Relaxed surfaces of AuNa3O2 (Ibam)

Miller indices refer to the conventional cell with roughly a = 5.5 Å, b = 10.8 Å, c = 5.9 Å. A slab's termination, or an adsorbate's site, needn't be the most stable one. Unless it was free, the lattice is the bulk crystal's, which may come from another functional.

A (112) slab (8 Au, 24 Na and 16 O atoms), relaxed in r2SCAN:
48
Lattice="6.7044 0 0 0.314 10.11 0 0 0 24.6012" pbc="T T F"
Na 5.532 5.189 6.694
O 5.475 3.114 7.543
Na 3.28 2.311 7.662
O 4.545 6.478 8.128
Au 4.176 8.456 8.329
Au 0.592 3.451 8.363
Na 5.53 0.982 8.481
Na 2.343 5.998 8.562
O 3.331 0.275 8.755
Na 4.551 4.369 9.243
Na 1.539 9.207 9.19
O 2.362 3.723 9.364
Na 5.659 6.703 10.141
Na 2.048 1.519 10.234
O 1.194 7.175 10.158
O 6.634 0.515 10.549
Au 6.062 2.464 10.965
Na 1.084 5.007 11.044
Na 4.619 10.009 10.965
Au 2.956 7.527 11.131
O 5.497 4.397 11.375
Na 3.313 3.415 11.727
Na 6.903 8.462 11.804
O 4.718 7.869 12.123
O 2.922 1.233 12.479
Na 0.737 0.64 12.798
Na 4.328 5.687 12.874
O 2.143 4.705 13.226
Au 4.684 1.575 13.47
Na 6.557 4.095 13.557
Au 1.578 6.638 13.636
Na 3.335 9.203 13.636
O 1.006 8.587 14.052
O 6.446 1.927 14.443
Na 5.592 7.583 14.367
Na 1.981 2.399 14.46
O 5.278 5.379 15.237
Na 3.089 4.733 15.358
Na 6.415 10.005 15.411
O 4.309 8.827 15.846
Na 5.297 3.104 16.039
Na 2.11 8.12 16.121
Au 0.344 5.651 16.238
Au 3.464 0.646 16.272
O 3.095 2.624 16.473
Na 4.36 6.791 16.939
O 2.165 5.988 17.059
Na 2.108 3.914 17.907

A (121) slab (16 Au, 48 Na and 32 O atoms), relaxed in r2SCAN:
96
Lattice="8.0888 0 0 -0.9973 13.3717 0 0 0 27.6597" pbc="T T F"
O 7.444 0.32 7.949
Na 5.821 11.566 7.855
Na 0.83 1.978 8.033
Na 6.378 5.323 8.095
Na 1.716 11.659 8.058
Na 2.333 5.147 8.246
Au 5.783 1.285 8.252
Na 0.117 8.453 8.358
O 0.342 4.125 8.887
Au 3.017 9.081 8.89
O -0.253 10.712 8.861
O 3.914 10.898 8.933
O 2.576 0.691 9.021
Au 3.6 2.457 9.006
O 2.088 7.267 9.006
O 4.474 4.291 9.053
O 6.438 7.268 9.243
Na 4.286 6.602 9.592
Na 5.908 9.513 9.741
Na -0.408 12.892 9.678
Na 3.325 12.884 9.815
Na 6.488 3.398 9.962
Na 0.187 6.228 9.983
Au 1.336 3.614 10.601
Au 0.753 10.288 10.602
Na 2.324 0.986 11.327
Na 1.975 7.68 11.314
Na 4.176 4.318 11.446
Na 3.679 10.777 11.393
Na 6.324 0.799 11.511
Na 6.026 7.391 11.508
O 3.89 6.543 12.128
Au 6.53 11.51 12.117
O 3.276 13.197 12.062
O -0.641 13.36 12.081
O 6.137 3.032 12.244
O 5.615 9.666 12.189
Au 7.17 4.829 12.334
O 2.269 3.127 12.364
O 0.076 6.614 12.362
O 1.745 9.793 12.355
Na 0.143 2.183 12.928
Na -0.359 8.878 12.936
Na 1.34 12.069 12.943
Na 4.167 1.986 13.083
Na 1.988 5.46 13.11
Na 3.682 8.632 13.154
Au 4.261 12.685 13.798
Au 4.88 6.047 13.862
Na 5.459 10.1 14.506
Na 5.971 3.375 14.576
Na -0.936 13.272 14.55
Na 1.907 3.178 14.732
Na -0.288 6.664 14.716
Na 1.412 9.854 14.724
Au 2.969 0.532 15.326
O 7.869 2.234 15.295
O 7.396 8.94 15.305
O 0.976 12.118 15.297
O 4.002 2.329 15.415
Au 2.611 7.223 15.543
O 3.526 9.066 15.47
O 5.251 12.189 15.532
O 1.693 5.373 15.579
O 5.866 5.536 15.598
Na 3.814 4.562 16.148
Na 5.963 1.042 16.214
Na 3.115 11.341 16.151
Na -0.274 4.374 16.333
Na 5.462 7.955 16.267
Na 7.167 11.052 16.346
Au 0.714 1.747 17.059
Au 0.299 8.444 17.057
Na 3.651 1.963 17.698
Na 0.865 12.505 17.677
Na 5.816 5.849 17.845
Na 3.233 9.22 17.919
Na 1.46 5.84 17.982
Na 4.855 12.13 18.068
O 2.703 11.465 18.416
O 5.664 1.07 18.607
O 7.562 4.67 18.639
Au 6.538 2.904 18.653
O 5.227 7.834 18.727
O 7.054 11.466 18.654
O 1.708 1.235 18.773
O 1.305 8.02 18.799
Au 6.124 9.652 18.77
Na 0.935 10.279 19.301
Na 7.806 0.214 19.413
Au 4.356 4.076 19.407
Na 3.761 0.037 19.565
Na 1.22 3.383 19.627
Na 7.425 7.073 19.602
O 2.695 5.04 19.71
Na 3.32 7.166 19.805

A (001) slab (8 Au, 24 Na and 16 O atoms), relaxed in r2SCAN:
48
Lattice="5.3554 0 0 0 10.6944 0 0 0 26.944" pbc="T T F"
Na 2.678 0 7.763
Na 4.79 3.297 7.879
Na 0.565 7.398 7.879
Au 2.678 5.347 8.833
Au 0 0 8.875
O 3.938 1.44 8.958
O 1.216 3.946 8.989
O 4.14 6.748 8.989
O 1.417 9.254 8.958
Na 2.69 2.821 10.318
Na 2.665 7.873 10.318
Na 0 5.347 10.383
Na 0.058 2.516 10.521
Na 5.297 8.178 10.521
Na 2.678 0 10.584
O 4.134 3.886 11.92
Au 2.678 5.347 11.913
O 1.222 6.808 11.92
Au 0 0 11.995
O 1.475 1.433 11.992
O 3.88 9.262 11.992
Na 2.682 2.817 13.422
Na 0 5.347 13.382
Na 2.674 7.877 13.422
Na 5.351 2.53 13.522
Na 0.004 8.164 13.522
Na 2.678 0 13.562
Au 2.678 5.347 14.949
Au 0 0 15.031
O 3.899 1.461 15.024
O 1.202 3.915 14.952
O 4.153 6.78 14.952
O 1.456 9.233 15.024
Na 2.619 2.831 16.423
Na 0 5.347 16.36
Na 2.736 7.863 16.423
Na 2.678 0 16.561
Na 5.343 2.526 16.626
Na 0.013 8.168 16.626
O 1.462 1.401 17.955
O 4.095 3.907 17.986
O 1.26 6.787 17.986
O 3.893 9.293 17.955
Au 0 0 18.111
Au 2.678 5.347 18.068
Na 3.243 2.051 19.065
Na 2.113 8.644 19.065
Na 0 5.347 19.181

A (122) slab (18 Au, 54 Na and 36 O atoms), relaxed in r2SCAN with the first 48 atoms held:
108
Lattice="12.293 0 0 2.9893 11.9388 0 0 0 25.6791" pbc="T T F"
Na 12.253 2.506 11.003
Na 13.748 8.475 11.003
O 3.391 9.846 10.958
O 10.565 0.843 11.058
Na 6.354 2.444 11.128
Au 9.304 2.475 11.065
O 8.042 4.108 11.072
Na 10.051 5.46 11.065
Na 7.849 8.414 11.128
Au 10.798 8.445 11.065
Na 11.546 11.429 11.065
O 5.913 7.043 11.172
O 6.548 0.31 12.141
Na 2.41 1.893 12.248
O 4.418 3.245 12.241
Au 3.157 4.877 12.248
Na 6.107 4.908 12.185
Na 3.904 7.862 12.248
Au 4.652 10.847 12.248
Na 7.602 10.878 12.185
Na 12.5 4.847 12.311
O 1.896 6.51 12.255
Na 13.995 10.816 12.311
O 12.06 9.445 12.355
O 12.694 2.712 13.324
Au 7.809 1.31 13.431
Na 10.759 1.341 13.368
Na 8.556 4.295 13.431
O 10.565 5.647 13.424
Au 9.304 7.28 13.431
Na 12.253 7.311 13.368
O 8.042 8.912 13.438
Na 10.051 10.264 13.431
Na 4.859 1.279 13.494
Na 6.354 7.249 13.494
O 5.913 11.848 13.538
O 6.548 5.114 14.507
Na 0.915 0.728 14.614
Au 1.663 3.713 14.614
Na 4.612 3.744 14.551
Na 2.41 6.697 14.614
O 4.418 8.05 14.607
Au 3.157 9.682 14.614
Na 6.107 9.713 14.551
O 14.189 11.314 14.621
O 9.07 2.311 14.721
Na 11.006 3.682 14.677
Na 12.5 9.651 14.677
Na 8.873 4.564 6.422
Na 7.555 1.143 7.385
Au 6.056 7.112 7.441
O 9.366 2.651 7.507
O 7.196 5.443 7.471
Na 3.076 6.967 7.524
Na 6.331 10.152 7.467
Na 5.242 4.24 7.575
O 4.738 8.645 7.642
Au 4.437 1.176 7.903
Na 1.494 3.44 8.552
Au 10.766 3.653 8.582
Na 2.95 9.421 8.634
Au 12.326 9.652 8.627
O 6.004 2.276 8.702
O 3.331 4.957 8.672
O 13.507 7.977 8.698
Na 9.329 9.405 8.692
O 11.023 11.222 8.691
Na 9.842 0.782 8.753
Na 7.772 3.64 8.83
Na 11.498 6.697 8.756
Na 7.644 6.166 9.655
O 12.095 4.608 9.816
O 9.557 7.437 9.808
O 7.321 10.327 9.752
Au 6.002 11.913 9.815
Na 9.127 11.932 9.846
Na 1.678 5.962 9.942
Au 4.631 6.009 9.914
Na 5.374 8.901 9.901
O 1.827 1.622 9.969
Na 3.843 3.103 9.992
Na 0.17 0.034 10.114
Na 7.124 3.056 15.749
Na 10.924 6.175 15.661
O 12.738 7.548 15.75
Au 6.336 0.174 15.845
Na 9.218 0.298 15.771
O 5.097 1.819 15.764
O 2.976 4.742 15.825
Na 4.857 6.06 15.764
Au 7.857 6.067 15.816
O 10.588 10.516 15.771
Na 3.436 0.157 15.921
Na 8.354 9.161 16.22
O 6.386 10.063 16.738
Na 3.221 2.681 16.939
O 11.468 4.327 16.913
O 9.23 7.037 16.92
Na 4.781 8.648 16.925
Na 14.914 11.572 16.931
O 1.485 1.009 16.954
Au 12.536 2.622 17.028
Na 13.41 5.556 16.982
Na 10.994 8.64 16.999
Au 14.049 8.583 16.969
Na 9.757 5.13 17.99
O 3.078 9.65 17.971
Na 5 11.052 18.193

A (122) slab (18 Au, 54 Na and 36 O atoms), relaxed in r2SCAN with the first 48 atoms held:
108
Lattice="12.293 0 0 2.9893 11.9388 0 0 0 25.6791" pbc="T T F"
Na 12.253 2.506 11.003
Na 13.748 8.475 11.003
O 3.391 9.846 10.958
O 10.565 0.843 11.058
Na 6.354 2.444 11.128
Au 9.304 2.475 11.065
O 8.042 4.108 11.072
Na 10.051 5.46 11.065
Na 7.849 8.414 11.128
Au 10.798 8.445 11.065
Na 11.546 11.429 11.065
O 5.913 7.043 11.172
O 6.548 0.31 12.141
Na 2.41 1.893 12.248
O 4.418 3.245 12.241
Au 3.157 4.877 12.248
Na 6.107 4.908 12.185
Na 3.904 7.862 12.248
Au 4.652 10.847 12.248
Na 7.602 10.878 12.185
Na 12.5 4.847 12.311
O 1.896 6.51 12.255
Na 13.995 10.816 12.311
O 12.06 9.445 12.355
O 12.694 2.712 13.324
Au 7.809 1.31 13.431
Na 10.759 1.341 13.368
Na 8.556 4.295 13.431
O 10.565 5.647 13.424
Au 9.304 7.28 13.431
Na 12.253 7.311 13.368
O 8.042 8.912 13.438
Na 10.051 10.264 13.431
Na 4.859 1.279 13.494
Na 6.354 7.249 13.494
O 5.913 11.848 13.538
O 6.548 5.114 14.507
Na 0.915 0.728 14.614
Au 1.663 3.713 14.614
Na 4.612 3.744 14.551
Na 2.41 6.697 14.614
O 4.418 8.05 14.607
Au 3.157 9.682 14.614
Na 6.107 9.713 14.551
O 14.189 11.314 14.621
O 9.07 2.311 14.721
Na 11.006 3.682 14.677
Na 12.5 9.651 14.677
Na 8.859 4.555 6.424
Na 7.532 1.14 7.394
Au 6.05 7.105 7.449
O 9.354 2.65 7.52
O 7.183 5.431 7.479
Na 3.076 6.966 7.525
Na 6.33 10.163 7.456
Na 5.23 4.223 7.574
O 4.741 8.645 7.649
Au 4.453 1.181 7.771
Na 1.495 3.442 8.554
Au 10.756 3.653 8.591
Na 2.949 9.418 8.639
Au 12.325 9.649 8.63
Na 9.841 0.777 8.75
O 3.329 4.957 8.678
O 13.505 7.972 8.7
Na 9.325 9.414 8.692
O 11.026 11.221 8.696
O 5.968 2.256 8.758
Na 7.75 3.63 8.835
Na 11.494 6.696 8.753
Na 7.644 6.162 9.654
O 7.337 10.335 9.745
Au 3.05 0.002 9.797
Na 6.12 0.017 9.826
O 12.088 4.61 9.823
O 9.555 7.437 9.811
Na 1.675 5.961 9.941
Au 4.628 6.008 9.918
Na 5.383 8.917 9.902
O 1.842 1.636 9.965
Na 3.86 3.072 9.97
Na 0.194 0.04 10.111
Na 7.123 3.054 15.743
Na 10.919 6.178 15.661
Na 9.216 0.297 15.763
O 5.093 1.816 15.772
O 2.974 4.74 15.83
Na 4.857 6.06 15.759
Au 7.854 6.066 15.818
O 12.736 7.547 15.77
O 10.584 10.516 15.778
Na 3.431 0.155 15.914
Au 6.332 0.173 15.851
Na 8.35 9.157 16.212
O 6.379 10.065 16.746
Na 3.227 2.682 16.939
O 11.472 4.319 16.922
O 9.225 7.038 16.926
Na 4.767 8.65 16.916
Na 14.911 11.554 16.921
O 1.479 1.008 16.966
Au 12.537 2.618 17.033
Na 13.415 5.554 16.987
Na 10.986 8.643 17.009
Au 14.041 8.578 16.99
Na 9.749 5.127 17.989
O 3.073 9.646 17.987
Na 4.993 11.046 18.206
